Relaxed surfaces of Sc2CuGa8 (P4/mmm)

Miller indices refer to the conventional cell with roughly a = 4.2 Å, c = 10.8 Å. A slab's termination, or an adsorbate's site, needn't be the most stable one. Unless it was free, the lattice is the bulk crystal's, which may come from another functional.

A (113) slab (5 Cu, 40 Ga and 10 Sc atoms), relaxed in r2SCAN+rVV10:
55
Lattice="5.8812 0 0 2.9406 13.7208 0 0 0 24.4319" pbc="T T F"
Ga 4.373 13.691 7.279
Ga 7.387 13.693 7.279
Ga 2.94 2.41 7.448
Ga 4.365 4.861 7.55
Ga 1.514 4.862 7.551
Sc 5.88 2.392 7.682
Ga 5.882 7.436 7.716
Ga 4.365 9.848 7.698
Ga 7.397 9.847 7.697
Cu 5.881 11.807 7.704
Sc 2.94 7.375 7.923
Ga 4.394 11.874 9.617
Ga 7.368 11.873 9.618
Ga 5.881 0.509 9.761
Sc 2.94 0.578 9.908
Ga 1.514 3.067 9.944
Ga 4.365 3.067 9.944
Cu 2.941 9.903 9.972
Ga 2.941 5.558 10.113
Ga 4.48 7.989 10.142
Ga 7.283 7.99 10.143
Sc 5.881 5.493 10.183
Ga 4.403 10.01 11.947
Ga 7.36 10.011 11.946
Ga 5.881 12.395 12.014
Sc 2.941 12.436 12.067
Ga 1.47 1.188 12.216
Ga 4.411 1.188 12.216
Cu 5.881 8.049 12.216
Sc 2.94 3.662 12.365
Ga 5.881 3.702 12.418
Ga 1.479 6.087 12.485
Ga 4.403 6.086 12.486
Sc 5.882 10.605 14.249
Ga 4.48 8.108 14.289
Ga 7.282 8.108 14.29
Ga 2.94 10.54 14.319
Sc 5.882 1.798 14.524
Cu 2.94 6.194 14.46
Ga 4.367 13.03 14.488
Ga 7.397 13.031 14.488
Ga 2.941 1.868 14.671
Ga 1.487 4.224 14.814
Ga 4.395 4.224 14.814
Sc 2.941 8.723 16.509
Cu 5.881 4.291 16.728
Ga 1.516 6.249 16.733
Ga 4.366 6.25 16.734
Ga 5.881 8.662 16.716
Sc 5.882 13.706 16.75
Ga 4.367 11.236 16.881
Ga 7.397 11.237 16.882
Ga 2.941 13.687 16.984
Ga 1.509 2.406 17.153
Ga 4.375 2.405 17.153

A (112) slab (8 Cu, 64 Ga and 16 Sc atoms), relaxed in r2SCAN+rVV10:
88
Lattice="11.7625 0 0 0 12.0426 0 0 0 25.1644" pbc="T T F"
Cu 0 11.666 7.839
Ga 1.664 9.975 7.854
Ga 10.099 9.975 7.854
Ga 4.503 9.979 8.067
Ga 7.259 9.979 8.067
Ga 0 7.647 8.217
Ga 5.881 7.589 8.259
Sc 2.953 7.602 8.485
Sc 8.809 7.602 8.485
Ga 1.498 5.147 8.616
Ga 10.264 5.147 8.616
Ga 4.388 5.162 8.639
Ga 7.374 5.162 8.639
Ga 2.988 2.821 8.883
Ga 8.774 2.821 8.883
Ga 4.495 0.399 9.081
Ga 7.267 0.399 9.081
Sc 0 2.768 9.112
Ga 1.686 0.506 9.181
Ga 10.077 0.506 9.181
Sc 5.881 2.815 9.175
Cu 3.017 10.625 10.062
Cu 8.745 10.625 10.062
Ga 1.415 8.733 10.493
Ga 10.347 8.733 10.493
Ga 4.482 8.679 10.586
Ga 7.28 8.679 10.586
Ga 2.939 6.321 10.977
Ga 8.823 6.321 10.977
Sc 5.881 6.236 11.134
Sc 0 6.27 11.059
Ga 4.352 3.843 11.282
Ga 7.41 3.843 11.282
Ga 1.521 3.85 11.252
Ga 10.241 3.85 11.252
Ga 0 1.332 11.483
Ga 5.881 1.342 11.55
Sc 2.951 1.366 11.652
Sc 8.811 1.366 11.652
Ga 1.487 11.044 11.903
Ga 10.275 11.044 11.903
Ga 4.431 11.03 11.97
Ga 7.332 11.03 11.97
Cu 0 9.189 12.523
Cu 5.881 9.152 12.642
Ga 1.451 7.311 13.195
Ga 10.312 7.311 13.195
Ga 4.394 7.297 13.262
Ga 7.368 7.297 13.262
Sc 2.93 4.933 13.513
Sc 8.833 4.933 13.513
Ga 0 4.957 13.614
Ga 5.881 4.966 13.681
Ga 4.36 2.448 13.913
Ga 7.402 2.448 13.913
Ga 1.529 2.456 13.882
Ga 10.233 2.456 13.882
Sc 0 0.062 14.031
Sc 5.881 0.028 14.106
Ga 2.942 12.02 14.187
Ga 8.821 12.02 14.187
Ga 1.399 9.662 14.578
Ga 10.364 9.662 14.578
Ga 4.466 9.607 14.671
Ga 7.296 9.607 14.671
Cu 2.864 7.716 15.103
Cu 8.898 7.716 15.103
Sc 0 3.483 15.989
Ga 4.195 5.792 15.984
Ga 7.567 5.792 15.984
Sc 5.881 3.53 16.053
Ga 1.386 5.899 16.084
Ga 10.376 5.899 16.084
Ga 2.893 3.477 16.281
Ga 8.869 3.477 16.281
Ga 1.493 1.136 16.525
Ga 10.27 1.136 16.525
Ga 4.383 1.151 16.549
Ga 7.38 1.151 16.549
Sc 2.928 10.739 16.679
Sc 8.835 10.739 16.679
Ga 5.881 10.693 16.947
Ga 0 10.751 16.905
Ga 1.378 8.362 17.097
Ga 10.384 8.362 17.097
Cu 5.881 6.675 17.325
Ga 4.218 8.366 17.31
Ga 7.545 8.366 17.31

A (001) slab (4 Cu, 32 Ga and 8 Sc atoms), relaxed in r2SCAN+rVV10:
44
Lattice="5.8812 0 0 0 5.8812 0 0 0 35.9176" pbc="T T F"
Cu 0 0 7.909
Ga 1.585 1.585 8.618
Ga 4.296 1.585 8.618
Ga 1.585 4.296 8.618
Ga 4.296 4.296 8.618
Ga 2.941 0 10.647
Ga 0 2.941 10.647
Sc 0 0 10.776
Sc 2.941 2.941 10.753
Ga 1.47 1.47 12.689
Ga 4.412 1.47 12.689
Ga 1.47 4.412 12.689
Ga 4.412 4.412 12.689
Sc 0 0 14.651
Sc 2.941 2.941 14.666
Ga 2.941 0 14.753
Ga 0 2.941 14.753
Ga 1.472 1.472 16.62
Ga 4.409 1.472 16.62
Ga 1.472 4.409 16.62
Ga 4.409 4.409 16.62
Cu 0 0 17.948
Cu 2.941 2.941 17.97
Ga 1.469 1.469 19.297
Ga 4.412 1.469 19.297
Ga 1.469 4.412 19.297
Ga 4.412 4.412 19.297
Ga 2.941 0 21.165
Ga 0 2.941 21.165
Sc 0 0 21.252
Sc 2.941 2.941 21.267
Ga 1.471 1.471 23.228
Ga 4.41 1.471 23.228
Ga 1.471 4.41 23.228
Ga 4.41 4.41 23.228
Sc 2.941 2.941 25.142
Sc 0 0 25.165
Ga 2.941 0 25.271
Ga 0 2.941 25.271
Ga 1.356 1.356 27.3
Ga 4.526 1.356 27.3
Ga 1.356 4.526 27.3
Ga 4.526 4.526 27.3
Cu 2.941 2.941 28.008

A (100) slab (3 Cu, 24 Ga and 6 Sc atoms), relaxed in r2SCAN+rVV10 with the first 11 atoms held:
33
Lattice="4.1587 0 0 0 10.5088 0 0 0 25.2966" pbc="T T F"
Ga 0 1.345 11.609
Ga 2.079 3.222 11.609
Ga 0 5.254 11.609
Ga 2.079 7.287 11.609
Ga 0 9.164 11.609
Cu 0 0 13.688
Ga 2.079 1.345 13.688
Sc 0 3.295 13.688
Ga 2.079 5.254 13.688
Sc 0 7.214 13.688
Ga 2.079 9.164 13.688
Ga 0 1.338 7.226
Ga 0 9.171 7.226
Ga 2.079 3.117 7.323
Ga 0 5.254 7.348
Ga 2.079 7.392 7.323
Ga 2.079 5.254 9.344
Ga 2.079 1.351 9.408
Ga 2.079 9.158 9.408
Cu 0 0 9.536
Sc 0 3.277 9.606
Sc 0 7.231 9.606
Ga 0 1.341 15.807
Ga 2.079 3.201 15.796
Ga 0 5.254 15.775
Ga 2.079 7.307 15.796
Ga 0 9.168 15.807
Cu 0 0 17.841
Sc 0 3.249 17.786
Ga 2.079 5.254 17.776
Sc 0 7.26 17.786
Ga 2.079 1.341 18.11
Ga 2.079 9.168 18.11
